Relaxed crystal structures

Mn2Fe3Ge (P2/c), relaxed in r2SCAN:
{"group": "P2/c", "cell": {"a": 5.036, "b": 4.03, "c": 7.194, "beta": 93.68}, "sites": [["Mn", "4g", 0.1689, 0.2321, 0.0816], ["Fe", "2e", 0, 0.7315, 0.25], ["Fe", "4g", 0.3276, 0.2656, 0.4189], ["Ge", "2f", 0.5, 0.7585, 0.25]]}
